Relaxed structures from a DFT study of the aqueous cleavage of the In-P bond of InCl2(H2O)-PH2 (a cluster model of InP) by HF; 3 further explicit waters

They can include metastable forms and fragments. Learned potentials proposed many of the starting structures.

The reactants' complex (2 Cl, 1 F, 11 H, 1 In, 4 O and 1 P atoms, singlet), relaxed in B3LYP-D4 in a continuum of water:
20
pbc="F F F"
O -0.767 0.319 0.887
In -1.723 -1.273 -0.299
Cl -1.065 -3.124 1.146
Cl -0.113 -1.442 -2.167
P -4.116 -0.678 -0.73
F 2.479 1.98 -0.995
O 2.459 -0.382 -0.542
O 1.51 -0.654 2.006
O -0.178 2.464 -0.544
H 0.066 0.029 1.34
H -0.543 1.146 0.36
H -4.392 -1.949 -1.308
H -3.806 -0.069 -1.978
H 0.785 2.41 -0.724
H 1.72 -0.765 -1.061
H 2.196 -0.515 0.403
H 2.483 0.967 -0.8
H 1.356 -1.561 2.317
H -0.3 3.291 -0.052
H 1.948 -0.195 2.742

The products' complex (2 Cl, 1 F, 11 H, 1 In, 4 O and 1 P atoms, singlet), relaxed in B3LYP-D4 in a continuum of water:
20
pbc="F F F"
O -0.106 -2.619 0.913
In 0.99 -1.088 -0.449
Cl -0.343 -1.818 -2.393
Cl 2.227 0.806 -1.423
P -1.915 1.648 -2.452
F 2.458 -2.538 -0.535
O 1.899 -0.554 1.589
O 0.435 1.642 2.27
O -0.74 0.18 0.289
H -1.058 -2.44 0.998
H -0.041 -3.538 0.604
H -2.482 2.924 -2.705
H -0.929 1.72 -3.466
H 1.764 -1.263 2.239
H -2.858 0.915 -3.215
H 1.465 0.249 1.973
H 0.816 2.515 2.08
H 0.012 1.726 3.14
H -0.444 0.826 0.978
H -1.15 0.708 -0.435

An intermediate (2 Cl, 1 F, 11 H, 1 In, 4 O and 1 P atoms, singlet), relaxed in B3LYP-D4 in a continuum of water:
20
pbc="F F F"
O 1.347 -1.979 0.812
In -0.656 0.354 -2.263
Cl -2.216 0.507 -0.36
Cl 0.073 -1.996 -2.189
P -1.173 1.413 -4.472
F 1.017 1.253 -1.347
O 0.678 1.153 2.775
O 2.102 0.462 0.75
O -0.873 -1.035 2.15
H 1.883 -0.549 0.759
H 1.016 -2.135 -0.095
H -2.018 0.334 -4.854
H -2.237 2.183 -3.926
H 0.165 1.969 2.662
H -1.401 -0.683 1.404
H 0.023 0.418 2.697
H 1.671 0.822 -0.104
H 1.572 0.84 1.544
H 0.53 -1.819 1.343
H -1.502 -1.511 2.714

An intermediate (2 Cl, 1 F, 11 H, 1 In, 4 O and 1 P atoms, singlet), relaxed in B3LYP-D4 in a continuum of water:
20
pbc="F F F"
O -1.148 -0.588 1.707
In 0.572 0.599 0.875
Cl -0.223 2.669 1.974
Cl 2.144 -0.259 2.581
P 2.522 1.802 -0.503
F -0.93 -1.172 -2.057
O -0.781 1.086 -0.91
O -2.568 -1.8 -0.141
O 0.953 -1.268 -0.373
H -1.76 -0.06 2.245
H -1.713 -1.064 1.016
H 3.348 2.636 0.273
H 2.148 2.658 -1.555
H -1.66 1.397 -0.641
H 3.462 0.962 -1.127
H -0.932 0.252 -1.462
H -1.993 -1.648 -0.942
H -2.6 -2.761 -0.018
H 0.916 -2.086 0.149
H 0.242 -1.353 -1.091

An intermediate (2 Cl, 1 F, 11 H, 1 In, 4 O and 1 P atoms, singlet), relaxed in B3LYP-D4 in a continuum of water:
20
pbc="F F F"
O 1.337 -0.223 -0.772
In -0.934 -0.618 -0.883
Cl -3.347 -1.071 -0.526
Cl -0.673 -1.037 -3.314
P -0.295 -3.158 -0.288
F -1.168 1.454 -1.08
O 0.018 3.354 0.28
O -0.735 -0.264 1.393
O 1.407 1.359 1.397
H 1.552 0.384 -0.015
H 1.682 0.207 -1.571
H 1.031 -3.57 -0.518
H -0.502 -3.586 1.037
H 1.024 2.22 1.076
H -0.451 2.682 -0.282
H 0.024 0.348 1.589
H 0.491 3.925 -0.344
H -1.02 -4.122 -1.013
H 2.085 1.565 2.057
H -1.523 0.152 1.779
